Relaxed structures: P-4m2 InGaSb2(100) [zincblende (110)] on Pnma La2TiO5(001)

3 cells of InGaSb2(100) on 2 of La2TiO5(001), with [011] along [010]; the film is strained by +1.4% and −0.2% in the plane and −0.2% along its normal. The learned potential PET-MAD placed the film on the substrate, for up to three pairs of terminations. DFT then relaxed up to 6 Å on each side of the interface, with the rest of the substrate held and the rest of the film rigid, and the same atoms of each slab alone.

The interface (15 Ga, 15 In, 32 La, 80 O, 30 Sb and 16 Ti atoms), relaxed in r2SCAN+rVV10:
188
Lattice="7.8388 0 0 0 10.9959 0 0 0 57.6" pbc="T T F"
O 2.942 2.511 6.869
O 6.861 2.511 6.869
La 0.976 3.834 7.093
La 4.895 3.834 7.093
O 2.947 8.784 7.437
O 6.867 8.784 7.437
O 2.945 5.235 7.732
O 6.864 5.235 7.732
Ti 0.974 8.959 7.864
Ti 4.893 8.959 7.864
O 0.979 10.551 8.571
O 4.898 10.551 8.571
La 2.939 1.129 8.773
La 6.858 1.129 8.773
O 0.978 2.503 8.999
O 4.897 2.503 8.999
O 0.983 7.912 9.299
O 4.902 7.912 9.299
La 2.944 6.413 9.601
La 6.863 6.413 9.601
O 0.984 5.174 10.387
O 4.904 5.174 10.387
O 2.937 2.94 10.687
O 6.856 2.94 10.687
Ti 0.994 3.421 10.671
Ti 4.913 3.421 10.671
O 2.939 10.926 10.937
O 6.859 10.926 10.937
La 0.98 9.537 11.361
La 4.899 9.537 11.361
O 2.94 8.006 11.675
O 6.86 8.006 11.675
O 0.98 3.003 12.459
O 4.899 3.003 12.459
La 2.939 1.494 12.764
La 6.859 1.494 12.764
O 0.98 0.092 13.232
O 4.899 0.092 13.232
Ti 2.939 7.625 13.524
Ti 6.859 7.625 13.524
O 0.98 8.112 13.485
O 4.899 8.112 13.485
O 2.939 5.906 14.002
O 6.859 5.906 14.002
La 0.98 4.445 14.51
La 4.899 4.445 14.51
O 2.939 3.089 14.672
O 6.859 3.089 14.672
O 2.939 8.587 15.154
O 6.859 8.587 15.154
La 0.98 9.943 15.316
La 4.899 9.943 15.316
O 2.939 0.408 15.824
O 6.859 0.408 15.824
Ti 2.939 2.127 16.302
Ti 6.859 2.127 16.302
O 0.98 2.614 16.341
O 4.899 2.614 16.341
O 0.98 5.59 16.594
O 4.899 5.59 16.594
La 2.939 6.992 17.061
La 6.859 6.992 17.061
O 0.98 8.501 17.367
O 4.899 8.501 17.367
O 2.939 2.495 18.148
O 6.859 2.495 18.148
La 0.98 4.004 18.453
La 4.899 4.004 18.453
O 2.939 5.406 18.921
O 6.859 5.406 18.921
O 2.939 8.382 19.174
O 6.859 8.382 19.174
Ti 0.98 8.868 19.213
Ti 4.899 8.868 19.213
O 0.98 10.588 19.691
O 4.899 10.588 19.691
La 2.939 1.053 20.199
La 6.859 1.053 20.199
O 0.98 2.409 20.361
O 4.899 2.409 20.361
O 0.98 7.906 20.843
O 4.899 7.906 20.843
La 2.939 6.551 21.005
La 6.859 6.551 21.005
O 0.98 5.09 21.513
O 4.899 5.09 21.513
O 2.939 2.884 22.03
O 6.859 2.884 22.03
Ti 0.98 3.371 21.991
Ti 4.899 3.371 21.991
O 2.939 10.904 22.283
O 6.859 10.904 22.283
La 0.98 9.502 22.75
La 4.899 9.502 22.75
O 2.939 7.993 23.056
O 6.859 7.993 23.056
O 4.894 2.98 23.824
O 0.985 2.985 23.874
La 2.946 1.456 24.193
La 6.853 1.456 24.188
O 0.967 0.095 24.514
O 4.91 10.958 24.633
O 4.904 7.524 24.763
Ti 2.975 7.606 24.872
Ti 6.898 7.552 24.856
O 0.977 8.189 24.866
O 7.104 5.808 25.089
La 4.921 4.829 25.513
O 2.739 5.948 25.517
La 0.944 4.314 26.067
O 3.164 3.234 26.286
O 6.599 3.188 26.267
O 3.073 8.635 26.438
O 6.76 8.532 26.519
La 0.969 9.907 26.578
O 2.82 0.467 26.684
O 6.947 0.443 26.773
La 4.893 10.179 26.947
O 5.035 5.969 27.479
Ti 2.854 1.997 27.596
Ti 6.657 1.981 27.63
O 1.006 2.373 27.633
O 4.872 1.652 27.941
O 0.882 5.814 27.864
La 2.928 6.863 28.078
La 6.815 7.055 28.389
O 1.175 8.625 28.792
O 4.955 8.599 28.917
Ga 2.194 1.332 30.254
Sb 7.336 1.889 30.432
Sb 1.916 9.425 30.505
Sb 4.468 5.395 30.593
Ga 4.386 8.229 30.669
Ga 6.803 4.321 31.139
In 5.815 1.028 32.669
In 0.5 8.307 32.7
Sb 3.091 1.715 32.785
Sb 5.679 9.195 32.778
In 3.195 4.504 32.916
Sb 0.538 5.497 32.871
Ga 1.877 0.934 35.009
Sb 7.197 1.908 34.968
Ga 7.084 4.589 35.045
Sb 4.601 5.621 35.045
Ga 4.468 8.306 34.994
Sb 1.935 9.245 34.952
In 5.785 0.952 37.222
Sb 3.1 1.807 37.216
In 3.172 4.617 37.222
Sb 0.487 5.472 37.216
In 0.559 8.283 37.222
Sb 5.713 9.137 37.216
Ga 1.873 0.949 39.434
Sb 7.203 1.931 39.44
Ga 7.099 4.615 39.434
Sb 4.59 5.597 39.44
Ga 4.486 8.28 39.434
Sb 1.977 9.262 39.44
In 5.785 0.952 41.659
Sb 3.1 1.807 41.653
In 3.172 4.617 41.659
Sb 0.487 5.472 41.653
In 0.559 8.283 41.659
Sb 5.713 9.137 41.653
Ga 1.873 0.949 43.872
Sb 7.203 1.931 43.877
Ga 7.099 4.615 43.872
Sb 4.59 5.597 43.877
Ga 4.486 8.28 43.872
Sb 1.977 9.262 43.877
In 5.785 0.952 46.097
Sb 3.1 1.807 46.091
In 3.172 4.617 46.097
Sb 0.487 5.472 46.091
In 0.559 8.283 46.097
Sb 5.713 9.137 46.091
Sb 7.24 1.953 48.312
Sb 4.627 5.618 48.312
Sb 2.014 9.284 48.312
Ga 1.915 0.972 48.36
Ga 7.141 4.637 48.36
Ga 4.528 8.303 48.36
In 5.412 0.687 49.986
In 2.8 4.352 49.986
In 0.187 8.018 49.986
Sb 2.923 1.676 50.734
Sb 0.31 5.341 50.734
Sb 5.536 9.007 50.734

The strained slab of P-4m2 InGaSb2(100) [zincblende (110)] alone (15 Ga, 15 In and 30 Sb atoms), relaxed in r2SCAN+rVV10:
60
Lattice="7.8388 0 0 0 10.9959 0 0 0 33.6" pbc="T T F"
Sb 7.08 1.842 6.556
Sb 4.468 5.506 6.556
Sb 1.857 9.173 6.558
Ga 1.505 0.688 7.418
Ga 6.73 4.353 7.418
Ga 4.119 8.017 7.418
In 5.827 0.978 8.963
In 3.215 4.643 8.963
In 0.602 8.309 8.963
Sb 3.133 1.828 9.162
Sb 0.52 5.493 9.162
Sb 5.746 9.159 9.163
Ga 1.863 0.948 11.346
Sb 7.182 1.924 11.273
Ga 7.088 4.613 11.346
Sb 4.569 5.589 11.273
Ga 4.476 8.278 11.347
Sb 1.956 9.254 11.273
In 5.79 0.966 13.533
Sb 3.105 1.821 13.527
In 3.177 4.631 13.533
Sb 0.492 5.486 13.527
In 0.564 8.297 13.533
Sb 5.718 9.151 13.527
Ga 1.879 0.963 15.745
Ga 7.104 4.629 15.745
Ga 4.491 8.294 15.745
Sb 7.208 1.945 15.751
Sb 4.595 5.611 15.751
Sb 1.982 9.276 15.751
In 5.79 0.966 17.97
Sb 3.105 1.821 17.964
In 3.177 4.631 17.97
Sb 0.492 5.486 17.964
In 0.564 8.297 17.97
Sb 5.718 9.151 17.964
Ga 1.879 0.963 20.183
Sb 7.208 1.945 20.188
Ga 7.104 4.629 20.183
Sb 4.595 5.611 20.188
Ga 4.491 8.294 20.183
Sb 1.982 9.276 20.188
In 5.79 0.966 22.408
Sb 3.105 1.821 22.402
In 3.177 4.631 22.408
Sb 0.492 5.486 22.402
In 0.564 8.297 22.408
Sb 5.718 9.151 22.402
Sb 7.245 1.967 24.623
Sb 4.633 5.633 24.623
Sb 2.02 9.298 24.623
Ga 1.92 0.986 24.671
Ga 7.146 4.651 24.671
Ga 4.533 8.317 24.671
In 5.418 0.701 26.297
In 2.805 4.366 26.297
In 0.192 8.032 26.297
Sb 2.929 1.69 27.046
Sb 0.316 5.355 27.046
Sb 5.542 9.021 27.046

The interface (15 Ga, 15 In, 32 La, 80 O, 30 Sb and 16 Ti atoms), relaxed in r2SCAN+rVV10:
188
Lattice="7.8388 0 0 0 10.9959 0 0 0 57.6" pbc="T T F"
O 2.942 2.511 6.784
O 6.861 2.511 6.784
La 0.976 3.834 7.009
La 4.895 3.834 7.009
O 2.947 8.784 7.352
O 6.867 8.784 7.352
O 2.945 5.235 7.648
O 6.864 5.235 7.648
Ti 0.974 8.959 7.779
Ti 4.893 8.959 7.779
O 0.979 10.551 8.486
O 4.898 10.551 8.486
La 2.939 1.129 8.689
La 6.858 1.129 8.689
O 0.978 2.503 8.915
O 4.897 2.503 8.915
O 0.983 7.912 9.214
O 4.902 7.912 9.214
La 2.944 6.413 9.516
La 6.863 6.413 9.516
O 0.984 5.174 10.302
O 4.904 5.174 10.302
O 2.937 2.94 10.602
O 6.856 2.94 10.602
Ti 0.994 3.421 10.586
Ti 4.913 3.421 10.586
O 2.939 10.926 10.853
O 6.859 10.926 10.853
La 0.98 9.537 11.276
La 4.899 9.537 11.276
O 2.94 8.006 11.591
O 6.86 8.006 11.591
O 0.98 3.003 12.374
O 4.899 3.003 12.374
La 2.939 1.494 12.68
La 6.859 1.494 12.68
O 0.98 0.092 13.147
O 4.899 0.092 13.147
Ti 2.939 7.625 13.439
Ti 6.859 7.625 13.439
O 0.98 8.112 13.401
O 4.899 8.112 13.401
O 2.939 5.906 13.918
O 6.859 5.906 13.918
La 0.98 4.445 14.425
La 4.899 4.445 14.425
O 2.939 3.089 14.588
O 6.859 3.089 14.588
O 2.939 8.587 15.069
O 6.859 8.587 15.069
La 0.98 9.943 15.231
La 4.899 9.943 15.231
O 2.939 0.408 15.739
O 6.859 0.408 15.739
Ti 2.939 2.127 16.218
Ti 6.859 2.127 16.218
O 0.98 2.614 16.256
O 4.899 2.614 16.256
O 0.98 5.59 16.509
O 4.899 5.59 16.509
La 2.939 6.992 16.977
La 6.859 6.992 16.977
O 0.98 8.501 17.282
O 4.899 8.501 17.282
O 2.939 2.495 18.063
O 6.859 2.495 18.063
La 0.98 4.004 18.369
La 4.899 4.004 18.369
O 2.939 5.406 18.836
O 6.859 5.406 18.836
O 2.939 8.382 19.09
O 6.859 8.382 19.09
Ti 0.98 8.868 19.128
Ti 4.899 8.868 19.128
O 0.98 10.588 19.607
O 4.899 10.588 19.607
La 2.939 1.053 20.114
La 6.859 1.053 20.114
O 0.98 2.409 20.277
O 4.899 2.409 20.277
O 0.98 7.906 20.758
O 4.899 7.906 20.758
La 2.939 6.551 20.92
La 6.859 6.551 20.92
O 0.98 5.09 21.428
O 4.899 5.09 21.428
O 2.939 2.884 21.945
O 6.859 2.884 21.945
Ti 0.98 3.371 21.907
Ti 4.899 3.371 21.907
O 2.939 10.904 22.198
O 6.859 10.904 22.198
La 0.98 9.502 22.666
La 4.899 9.502 22.666
O 2.939 7.993 22.971
O 6.859 7.993 22.971
O 4.891 2.991 23.744
O 0.98 2.99 23.789
La 2.939 1.462 24.104
La 6.845 1.458 24.097
O 0.974 0.091 24.445
O 4.905 10.975 24.536
O 4.903 7.63 24.717
Ti 2.955 7.628 24.795
Ti 6.886 7.575 24.774
O 0.978 8.201 24.78
O 7.067 5.831 25.03
O 2.746 5.962 25.421
La 4.905 4.814 25.451
La 0.933 4.336 25.978
O 6.596 3.178 26.145
O 3.124 3.241 26.176
O 6.796 8.544 26.449
O 3.035 8.636 26.383
La 0.978 9.922 26.511
O 2.842 0.475 26.626
O 6.958 0.45 26.664
La 4.904 10.153 26.845
Ti 3.097 1.99 27.516
Ti 6.88 2.016 27.515
O 5.006 5.898 27.462
O 0.866 2.414 27.581
O 4.873 1.708 27.847
O 0.876 5.826 27.782
La 2.936 6.881 28.026
La 6.795 7.068 28.297
O 4.927 8.575 28.716
O 1.135 8.614 28.827
In 2.238 1.425 30.194
Sb 7.223 1.68 30.478
Sb 1.843 9.443 30.533
Sb 4.382 5.37 30.634
In 4.424 8.268 30.766
In 6.952 4.341 31.032
Ga 5.914 1.081 32.732
Sb 0.856 5.686 32.729
Ga 0.637 8.369 32.691
Sb 3.376 1.93 32.757
Sb 5.998 9.383 32.764
Ga 3.347 4.596 32.915
Sb 1.865 9.191 34.94
In 1.974 1.004 34.981
Sb 7.133 1.872 34.976
In 7.219 4.688 34.957
Sb 4.536 5.563 35.049
In 4.569 8.374 34.967
Ga 5.894 1.012 37.191
Sb 3.385 1.994 37.197
Ga 3.281 4.677 37.191
Sb 0.772 5.659 37.197
Ga 0.668 8.342 37.191
Sb 5.998 9.324 37.197
In 1.967 1.015 39.416
Sb 7.121 1.869 39.41
In 7.193 4.68 39.416
Sb 4.508 5.535 39.41
In 4.58 8.345 39.416
Sb 1.895 9.2 39.41
Ga 5.894 1.012 41.628
Sb 3.385 1.994 41.634
Ga 3.281 4.677 41.628
Sb 0.772 5.659 41.634
Ga 0.668 8.342 41.628
Sb 5.998 9.324 41.634
Sb 7.121 1.869 43.847
Sb 4.508 5.535 43.847
Sb 1.895 9.2 43.847
In 1.967 1.015 43.854
In 7.193 4.68 43.854
In 4.58 8.345 43.854
Ga 5.894 1.012 46.066
Sb 3.385 1.994 46.071
Ga 3.281 4.677 46.066
Sb 0.772 5.659 46.071
Ga 0.668 8.342 46.066
Sb 5.998 9.324 46.071
Sb 7.169 1.899 48.23
Sb 4.556 5.564 48.23
Sb 1.943 9.23 48.23
In 2.03 1.053 48.391
In 7.256 4.718 48.391
In 4.643 8.383 48.391
Ga 5.533 0.759 49.951
Ga 2.92 4.425 49.951
Ga 0.307 8.09 49.951
Sb 3.27 1.909 50.808
Sb 0.657 5.575 50.808
Sb 5.883 9.24 50.808

The strained slab of P-4m2 InGaSb2(100) [zincblende (110)] alone (15 Ga, 15 In and 30 Sb atoms), relaxed in r2SCAN+rVV10:
60
Lattice="7.8388 0 0 0 10.9959 0 0 0 33.6" pbc="T T F"
Sb 6.919 1.768 6.575
Sb 4.306 5.434 6.576
Sb 1.693 9.099 6.576
In 1.591 0.793 7.294
In 6.817 4.458 7.293
In 4.203 8.123 7.295
Ga 5.918 1.071 8.941
Ga 3.305 4.737 8.942
Ga 0.693 8.402 8.943
Sb 3.401 2.049 8.987
Sb 0.787 5.713 8.986
Sb 6.014 9.378 8.987
In 1.951 1.059 11.205
Sb 7.09 1.905 11.201
In 7.177 4.723 11.205
Sb 4.478 5.57 11.201
In 4.565 8.389 11.205
Sb 1.866 9.237 11.202
Ga 5.871 1.055 13.418
Sb 3.362 2.037 13.424
Ga 3.258 4.721 13.418
Sb 0.749 5.702 13.424
Ga 0.645 8.386 13.418
Sb 5.975 9.368 13.424
In 1.944 1.058 15.644
Sb 7.098 1.913 15.638
In 7.17 4.723 15.644
Sb 4.485 5.578 15.638
In 4.557 8.389 15.644
Sb 1.872 9.243 15.638
Ga 5.871 1.055 17.856
Sb 3.362 2.037 17.861
Ga 3.258 4.721 17.856
Sb 0.749 5.702 17.861
Ga 0.645 8.386 17.856
Sb 5.975 9.368 17.861
In 1.944 1.058 20.081
Sb 7.098 1.913 20.075
In 7.17 4.723 20.081
Sb 4.485 5.578 20.075
In 4.557 8.389 20.081
Sb 1.872 9.243 20.075
Ga 5.871 1.055 22.293
Sb 3.362 2.037 22.299
Ga 3.258 4.721 22.293
Sb 0.749 5.702 22.299
Ga 0.645 8.386 22.293
Sb 5.975 9.368 22.299
Sb 7.146 1.942 24.457
Sb 4.533 5.608 24.457
Sb 1.92 9.273 24.457
In 2.007 1.096 24.619
In 7.233 4.761 24.619
In 4.62 8.427 24.619
Ga 5.51 0.803 26.178
Ga 2.897 4.468 26.178
Ga 0.284 8.133 26.178
Sb 3.247 1.953 27.035
Sb 0.634 5.618 27.035
Sb 5.86 9.283 27.035

The interface (15 Ga, 15 In, 32 La, 80 O, 30 Sb and 16 Ti atoms), relaxed in r2SCAN+rVV10:
188
Lattice="7.8388 0 0 0 10.9959 0 0 0 60.48" pbc="T T F"
La 2.939 7.465 6.707
La 6.859 7.465 6.707
O 0.976 6.422 7.048
O 4.895 6.422 7.048
O 0.981 9.132 7.21
O 4.9 9.132 7.21
O 2.94 8.225 8.938
O 6.86 8.225 8.938
Ti 0.977 8.872 8.974
Ti 4.897 8.872 8.974
O 0.979 10.458 9.802
O 4.899 10.458 9.802
La 2.939 1.049 10.015
La 6.858 1.049 10.015
O 0.979 2.314 10.124
O 4.898 2.314 10.124
O 0.981 7.804 10.654
O 4.9 7.804 10.654
La 2.941 6.545 10.831
La 6.86 6.545 10.831
O 0.983 5.094 11.387
O 4.902 5.094 11.387
Ti 0.985 3.352 11.689
Ti 4.905 3.352 11.689
O 2.938 2.851 11.758
O 6.858 2.851 11.758
O 2.939 10.923 12.015
O 6.858 10.923 12.015
La 0.98 9.512 12.412
La 4.899 9.512 12.412
O 2.939 7.957 12.753
O 6.859 7.957 12.753
O 0.98 3.003 13.549
O 4.899 3.003 13.549
La 2.939 1.494 13.854
La 6.859 1.494 13.854
O 0.98 0.092 14.322
O 4.899 0.092 14.322
Ti 2.939 7.625 14.613
Ti 6.859 7.625 14.613
O 0.98 8.112 14.575
O 4.899 8.112 14.575
O 2.939 5.906 15.092
O 6.859 5.906 15.092
La 0.98 4.445 15.6
La 4.899 4.445 15.6
O 2.939 3.089 15.762
O 6.859 3.089 15.762
O 2.939 8.587 16.243
O 6.859 8.587 16.243
La 0.98 9.943 16.405
La 4.899 9.943 16.405
O 2.939 0.408 16.913
O 6.859 0.408 16.913
Ti 2.939 2.127 17.392
Ti 6.859 2.127 17.392
O 0.98 2.614 17.43
O 4.899 2.614 17.43
O 0.98 5.59 17.684
O 4.899 5.59 17.684
La 2.939 6.992 18.151
La 6.859 6.992 18.151
O 0.98 8.501 18.456
O 4.899 8.501 18.456
O 2.939 2.495 19.238
O 6.859 2.495 19.238
La 0.98 4.004 19.543
La 4.899 4.004 19.543
O 2.939 5.406 20.011
O 6.859 5.406 20.011
O 2.939 8.382 20.264
O 6.859 8.382 20.264
Ti 0.98 8.868 20.302
Ti 4.899 8.868 20.302
O 0.98 10.588 20.781
O 4.899 10.588 20.781
La 2.939 1.053 21.289
La 6.859 1.053 21.289
O 0.98 2.409 21.451
O 4.899 2.409 21.451
O 0.98 7.906 21.932
O 4.899 7.906 21.932
La 2.939 6.551 22.094
La 6.859 6.551 22.094
O 0.98 5.09 22.602
O 4.899 5.09 22.602
O 2.939 2.884 23.119
O 6.859 2.884 23.119
Ti 0.98 3.371 23.081
Ti 4.899 3.371 23.081
O 2.939 10.904 23.372
O 6.859 10.904 23.372
La 0.98 9.502 23.84
La 4.899 9.502 23.84
O 2.939 7.993 24.146
O 6.859 7.993 24.146
O 0.988 3.037 24.944
O 4.894 3.043 24.943
La 2.942 1.483 25.236
La 6.858 1.475 25.305
O 0.993 0.085 25.66
O 4.884 0.082 25.658
Ti 2.94 7.649 26.029
Ti 6.862 7.646 26.006
O 0.974 8.127 25.952
O 4.904 8.119 25.954
O 6.867 5.891 26.33
O 2.939 5.909 26.436
La 0.945 4.442 26.845
La 4.946 4.459 26.854
O 6.852 3.186 27.013
O 2.96 3.201 27.053
O 2.937 8.697 27.578
O 6.858 8.676 27.587
La 0.954 9.974 27.665
La 4.921 9.97 27.662
O 2.938 0.487 27.937
O 6.846 0.602 27.888
Ti 2.942 2.124 28.618
O 1.03 2.682 28.701
Ti 6.816 2.243 28.773
O 4.858 2.657 28.752
O 6.813 4.148 29.806
O 2.944 2.219 30.457
O 6.894 1.741 30.566
La 0.912 3.296 30.98
La 4.967 3.314 31.094
O 2.854 4.464 32.032
Sb 2.117 7.96 33.2
Sb 4.741 0.571 33.385
Ga 2.223 5.269 33.544
Sb 7.272 4.289 33.671
Ga 4.354 9.026 34.123
Ga 6.968 1.714 34.263
In 0.899 8.73 35.649
In 3.448 1.517 35.745
Sb 3.277 4.321 35.836
Sb 0.791 0.554 35.935
Sb 5.997 7.973 35.908
In 5.941 5.159 35.961
Sb 4.798 0.52 38.027
Sb 2.193 7.832 38.013
Ga 7.324 1.459 38.098
Sb 7.443 4.147 38.09
Ga 2.107 5.145 38.076
Ga 4.71 8.832 38.098
Sb 0.724 0.604 40.282
In 3.41 1.458 40.288
Sb 3.337 4.269 40.282
In 6.022 5.124 40.288
Sb 5.95 7.934 40.282
In 0.797 8.789 40.288
Sb 4.827 0.479 42.505
Ga 7.337 1.461 42.5
Sb 7.44 4.145 42.505
Ga 2.111 5.127 42.5
Sb 2.214 7.81 42.505
Ga 4.724 8.792 42.5
Sb 0.724 0.604 44.719
In 3.41 1.458 44.725
Sb 3.337 4.269 44.719
In 6.022 5.124 44.725
Sb 5.95 7.934 44.719
In 0.797 8.789 44.725
Sb 4.827 0.479 46.943
Ga 7.337 1.461 46.937
Sb 7.44 4.145 46.943
Ga 2.111 5.127 46.937
Sb 2.214 7.81 46.943
Ga 4.724 8.792 46.937
Sb 0.724 0.604 49.156
In 3.41 1.458 49.163
Sb 3.337 4.269 49.156
In 6.022 5.124 49.163
Sb 5.95 7.934 49.156
In 0.797 8.789 49.163
Sb 4.865 0.457 51.378
Ga 7.378 1.439 51.426
Sb 7.478 4.123 51.378
Ga 2.152 5.104 51.426
Sb 2.252 7.788 51.378
Ga 4.765 8.769 51.426
In 3.037 1.723 53.052
In 5.65 5.389 53.052
In 0.424 9.054 53.052
Sb 0.548 0.735 53.8
Sb 3.161 4.4 53.8
Sb 5.774 8.065 53.8
